Relaxed structures from a DFT study of SiF adsorbed on Mo(110) precovered with 10.7 O per nm²

They can include metastable forms and reference structures, such as a clean host or a free molecule. Learned potentials proposed many of the starting structures, and made any amorphous part.

A slab (FMo64O12Si), relaxed in rev-vdW-DF2 with the first 32 atoms held:
78
Lattice="10.9074 0 0 -3.6358 10.2836 0 0 0 22.5" pbc="T T F"
Mo 0 0 6
Mo 2.727 0 6
Mo 5.454 0 6
Mo 8.181 0 6
Mo -0.909 2.571 6
Mo 1.818 2.571 6
Mo 4.545 2.571 6
Mo 7.272 2.571 6
Mo -1.818 5.142 6
Mo 0.909 5.142 6
Mo 3.636 5.142 6
Mo 6.363 5.142 6
Mo -2.727 7.713 6
Mo 0 7.713 6
Mo 2.727 7.713 6
Mo 5.454 7.713 6
Mo 0.909 1.285 8.226
Mo 3.636 1.285 8.226
Mo 6.363 1.285 8.226
Mo 9.089 1.285 8.226
Mo 0 3.856 8.226
Mo 2.727 3.856 8.226
Mo 5.454 3.856 8.226
Mo 8.181 3.856 8.226
Mo -0.909 6.427 8.226
Mo 1.818 6.427 8.226
Mo 4.545 6.427 8.226
Mo 7.272 6.427 8.226
Mo -1.818 8.998 8.226
Mo 0.909 8.998 8.226
Mo 3.636 8.998 8.226
Mo 6.363 8.998 8.226
Mo 4.537 2.552 10.436
Mo -1.786 5.125 10.441
Mo 0.942 5.118 10.441
Mo 6.386 5.121 10.436
Mo -2.704 7.717 10.443
Mo 7.3 2.547 10.453
Mo -0.886 2.566 10.48
Mo 1.825 2.562 10.48
Mo 3.678 5.116 10.486
Mo 0.015 7.694 10.469
Mo 2.773 7.68 10.502
Mo 5.487 7.68 10.501
Mo -3.624 10.282 10.491
Mo -0.9 10.272 10.474
Mo 1.832 10.265 10.474
Mo 4.575 10.268 10.479
Mo 5.47 3.655 12.637
Mo 8.161 3.855 12.645
Mo 1.952 6.391 12.648
Mo 7.49 6.441 12.637
Mo 6.385 1.141 12.659
Mo 0.946 1.217 12.733
Mo 3.666 1.211 12.709
Mo 2.714 3.821 12.747
Mo -0.022 3.858 12.683
Mo -0.694 6.418 12.66
Mo 1.017 8.945 12.725
Mo 3.763 8.919 12.732
Mo -1.704 8.974 12.72
Mo 6.471 8.96 12.732
Mo 9.067 1.266 12.758
Mo 4.795 6.285 12.84
O 2.266 0.306 13.929
O 5.01 0.3 13.897
O 7.682 0.315 13.914
O 10.422 0.328 13.908
O 1.273 2.926 13.88
O 4.082 2.854 13.888
O 9.458 2.962 13.863
O 3.225 5.466 13.87
O -0.376 7.954 13.891
O 2.336 7.977 13.873
O 5.071 7.984 13.913
O 7.822 8.004 13.896
Si 6.575 4.984 14.415
F 6.532 5.028 16.013

A slab (FMo64O12Si), relaxed in rev-vdW-DF2 with the first 32 atoms held:
78
Lattice="10.9074 0 0 -3.6358 10.2836 0 0 0 22.5" pbc="T T F"
Mo 0 0 6
Mo 2.727 0 6
Mo 5.454 0 6
Mo 8.181 0 6
Mo -0.909 2.571 6
Mo 1.818 2.571 6
Mo 4.545 2.571 6
Mo 7.272 2.571 6
Mo -1.818 5.142 6
Mo 0.909 5.142 6
Mo 3.636 5.142 6
Mo 6.363 5.142 6
Mo -2.727 7.713 6
Mo 0 7.713 6
Mo 2.727 7.713 6
Mo 5.454 7.713 6
Mo 0.909 1.285 8.226
Mo 3.636 1.285 8.226
Mo 6.363 1.285 8.226
Mo 9.089 1.285 8.226
Mo 0 3.856 8.226
Mo 2.727 3.856 8.226
Mo 5.454 3.856 8.226
Mo 8.181 3.856 8.226
Mo -0.909 6.427 8.226
Mo 1.818 6.427 8.226
Mo 4.545 6.427 8.226
Mo 7.272 6.427 8.226
Mo -1.818 8.998 8.226
Mo 0.909 8.998 8.226
Mo 3.636 8.998 8.226
Mo 6.363 8.998 8.226
Mo -0.874 2.551 10.44
Mo 0.935 5.152 10.428
Mo 4.545 10.258 10.437
Mo 1.849 2.552 10.455
Mo 4.569 2.553 10.476
Mo 7.308 2.553 10.501
Mo -1.781 5.118 10.507
Mo 3.655 5.136 10.477
Mo 6.411 5.108 10.502
Mo -2.692 7.694 10.459
Mo 0.011 7.711 10.461
Mo 2.741 7.701 10.466
Mo 5.474 7.695 10.476
Mo -3.594 10.252 10.459
Mo -0.896 10.273 10.452
Mo 1.817 10.274 10.489
Mo 9.142 1.084 12.64
Mo 0.903 1.262 12.647
Mo 6.438 1.23 12.727
Mo 3.634 1.311 12.742
Mo 5.571 3.795 12.737
Mo 0.202 3.856 12.653
Mo 2.864 3.904 12.651
Mo 7.367 6.315 12.718
Mo -0.841 6.376 12.669
Mo 4.634 6.361 12.726
Mo 1.841 6.467 12.73
Mo 6.422 8.834 12.655
Mo 3.7 8.938 12.709
Mo -1.771 8.956 12.738
Mo 0.97 9.011 12.656
Mo 8.382 3.665 12.848
O 2.2 0.33 13.873
O 4.961 0.33 13.873
O 7.766 0.276 13.905
O 4.07 2.943 13.897
O 6.877 2.868 13.931
O 5.956 5.429 13.91
O 8.707 5.396 13.877
O 0.471 5.468 13.887
O 3.181 5.494 13.883
O 5.031 8.025 13.886
O 7.765 8.009 13.886
O 2.234 8.088 13.897
Si -0.683 2.389 14.43
F -0.726 2.41 16.027

A slab (FMo64O12Si), relaxed in rev-vdW-DF2 with the first 32 atoms held:
78
Lattice="10.9074 0 0 -3.6358 10.2836 0 0 0 22.5" pbc="T T F"
Mo 0 0 6
Mo 2.727 0 6
Mo 5.454 0 6
Mo 8.181 0 6
Mo -0.909 2.571 6
Mo 1.818 2.571 6
Mo 4.545 2.571 6
Mo 7.272 2.571 6
Mo -1.818 5.142 6
Mo 0.909 5.142 6
Mo 3.636 5.142 6
Mo 6.363 5.142 6
Mo -2.727 7.713 6
Mo 0 7.713 6
Mo 2.727 7.713 6
Mo 5.454 7.713 6
Mo 0.909 1.285 8.226
Mo 3.636 1.285 8.226
Mo 6.363 1.285 8.226
Mo 9.089 1.285 8.226
Mo 0 3.856 8.226
Mo 2.727 3.856 8.226
Mo 5.454 3.856 8.226
Mo 8.181 3.856 8.226
Mo -0.909 6.427 8.226
Mo 1.818 6.427 8.226
Mo 4.545 6.427 8.226
Mo 7.272 6.427 8.226
Mo -1.818 8.998 8.226
Mo 0.909 8.998 8.226
Mo 3.636 8.998 8.226
Mo 6.363 8.998 8.226
Mo -0.879 2.551 10.425
Mo 0.933 5.152 10.434
Mo 4.548 10.263 10.431
Mo 1.845 2.547 10.453
Mo 7.313 2.545 10.463
Mo 4.572 2.552 10.464
Mo -1.787 5.113 10.499
Mo 3.668 5.12 10.486
Mo 6.416 5.098 10.496
Mo -2.701 7.696 10.475
Mo 0.007 7.716 10.488
Mo 2.741 7.703 10.475
Mo 5.473 7.691 10.479
Mo -3.616 10.265 10.465
Mo -0.897 10.275 10.467
Mo 1.823 10.278 10.49
Mo 0.883 1.296 12.65
Mo 0.221 3.893 12.639
Mo 9.069 1.128 12.658
Mo 6.395 1.202 12.661
Mo 3.621 1.295 12.745
Mo 5.659 3.737 12.739
Mo 2.885 3.872 12.652
Mo 4.675 6.334 12.728
Mo 7.389 6.342 12.736
Mo -0.794 6.416 12.73
Mo 1.924 6.407 12.719
Mo 0.942 8.947 12.734
Mo 3.67 8.893 12.708
Mo 6.379 8.852 12.657
Mo 8.402 3.759 12.752
Mo -1.84 8.996 12.753
O 4.982 0.345 13.865
O 7.694 0.27 13.882
O 2.166 0.397 13.885
O 4.17 2.923 13.872
O 3.243 5.438 13.886
O 6.01 5.365 13.902
O 8.698 5.386 13.894
O 0.53 5.466 13.91
O 2.264 8.02 13.926
O 5.002 7.983 13.894
O 7.684 8.029 13.906
O -0.489 8.062 13.912
Si -0.734 2.457 14.415
F -0.783 2.537 16.012

A slab (FMo64O12Si), relaxed in rev-vdW-DF2 with the first 32 atoms held:
78
Lattice="10.9074 0 0 -3.6358 10.2836 0 0 0 22.5" pbc="T T F"
Mo 0 0 6
Mo 2.727 0 6
Mo 5.454 0 6
Mo 8.181 0 6
Mo -0.909 2.571 6
Mo 1.818 2.571 6
Mo 4.545 2.571 6
Mo 7.272 2.571 6
Mo -1.818 5.142 6
Mo 0.909 5.142 6
Mo 3.636 5.142 6
Mo 6.363 5.142 6
Mo -2.727 7.713 6
Mo 0 7.713 6
Mo 2.727 7.713 6
Mo 5.454 7.713 6
Mo 0.909 1.285 8.226
Mo 3.636 1.285 8.226
Mo 6.363 1.285 8.226
Mo 9.089 1.285 8.226
Mo 0 3.856 8.226
Mo 2.727 3.856 8.226
Mo 5.454 3.856 8.226
Mo 8.181 3.856 8.226
Mo -0.909 6.427 8.226
Mo 1.818 6.427 8.226
Mo 4.545 6.427 8.226
Mo 7.272 6.427 8.226
Mo -1.818 8.998 8.226
Mo 0.909 8.998 8.226
Mo 3.636 8.998 8.226
Mo 6.363 8.998 8.226
Mo 0.016 0.014 10.418
Mo 3.628 5.124 10.433
Mo 5.473 7.692 10.429
Mo -0.878 10.272 10.449
Mo 7.313 2.544 10.485
Mo -0.888 2.56 10.495
Mo 1.831 2.565 10.454
Mo 4.565 2.552 10.482
Mo -1.794 5.127 10.475
Mo 0.909 5.14 10.488
Mo 6.392 5.114 10.451
Mo -2.695 7.696 10.46
Mo 0.03 7.691 10.464
Mo 2.754 7.697 10.501
Mo 1.874 10.245 10.499
Mo 4.581 10.252 10.504
Mo 4.58 6.234 12.635
Mo 7.257 6.408 12.646
Mo -1.711 9 12.568
Mo 6.546 9.001 12.637
Mo 3.748 1.249 12.661
Mo 6.51 1.191 12.731
Mo 9.216 1.241 12.745
Mo 1.06 1.253 12.695
Mo 5.504 3.722 12.662
Mo 0.076 3.814 12.731
Mo 2.779 3.799 12.704
Mo -0.914 6.417 12.745
Mo 1.863 6.367 12.736
Mo 0.971 8.98 12.747
Mo 8.197 3.834 12.754
Mo 3.825 8.836 12.845
O 5.019 0.33 13.888
O 7.811 0.265 13.908
O 10.659 0.257 13.889
O 1.413 2.84 13.906
O 4.113 2.846 13.865
O 6.799 2.891 13.906
O 9.561 2.89 13.898
O 3.209 5.411 13.904
O 0.411 5.467 13.902
O 8.531 5.513 13.89
O 2.306 8.027 13.909
O -0.545 8.12 13.878
Si 5.669 7.54 14.424
F 5.631 7.565 16.022

A slab (Mo64O12), relaxed in rev-vdW-DF2 with the first 32 atoms held:
76
Lattice="10.9074 0 0 -3.6358 10.2836 0 0 0 22.5" pbc="T T F"
Mo 0 0 6
Mo 2.727 0 6
Mo 5.454 0 6
Mo 8.181 0 6
Mo -0.909 2.571 6
Mo 1.818 2.571 6
Mo 4.545 2.571 6
Mo 7.272 2.571 6
Mo -1.818 5.142 6
Mo 0.909 5.142 6
Mo 3.636 5.142 6
Mo 6.363 5.142 6
Mo -2.727 7.713 6
Mo 0 7.713 6
Mo 2.727 7.713 6
Mo 5.454 7.713 6
Mo 0.909 1.285 8.226
Mo 3.636 1.285 8.226
Mo 6.363 1.285 8.226
Mo 9.089 1.285 8.226
Mo 0 3.856 8.226
Mo 2.727 3.856 8.226
Mo 5.454 3.856 8.226
Mo 8.181 3.856 8.226
Mo -0.909 6.427 8.226
Mo 1.818 6.427 8.226
Mo 4.545 6.427 8.226
Mo 7.272 6.427 8.226
Mo -1.818 8.998 8.226
Mo 0.909 8.998 8.226
Mo 3.636 8.998 8.226
Mo 6.363 8.998 8.226
Mo 5.46 7.688 10.407
Mo -3.629 10.271 10.446
Mo 7.324 2.541 10.494
Mo -0.881 2.552 10.495
Mo 1.833 2.572 10.459
Mo 4.57 2.561 10.485
Mo -1.781 5.119 10.47
Mo 0.915 5.142 10.488
Mo 3.649 5.138 10.466
Mo 6.395 5.124 10.456
Mo -2.713 7.697 10.469
Mo 0.023 7.693 10.471
Mo 2.741 7.698 10.478
Mo -0.89 10.269 10.46
Mo 1.865 10.253 10.495
Mo 4.58 10.253 10.483
Mo 4.624 6.307 12.64
Mo 7.258 6.395 12.583
Mo -1.76 9.004 12.574
Mo 6.534 1.188 12.732
Mo 1.088 1.285 12.701
Mo 3.76 1.264 12.658
Mo 5.517 3.742 12.666
Mo 0.084 3.822 12.735
Mo 2.796 3.814 12.723
Mo 1.871 6.367 12.736
Mo 3.775 8.838 12.704
Mo 6.443 8.899 12.654
Mo 0.939 8.984 12.747
Mo 9.257 1.221 12.757
Mo 8.215 3.815 12.753
Mo -0.908 6.431 12.752
O 10.786 0.071 13.828
O 7.866 0.203 13.867
O 5.026 0.333 13.879
O 1.423 2.854 13.923
O 4.13 2.858 13.872
O 6.809 2.874 13.902
O 9.574 2.861 13.905
O 0.422 5.484 13.908
O 3.292 5.459 13.884
O 8.504 5.526 13.866
O 2.329 8.028 13.876
O -0.557 8.134 13.889
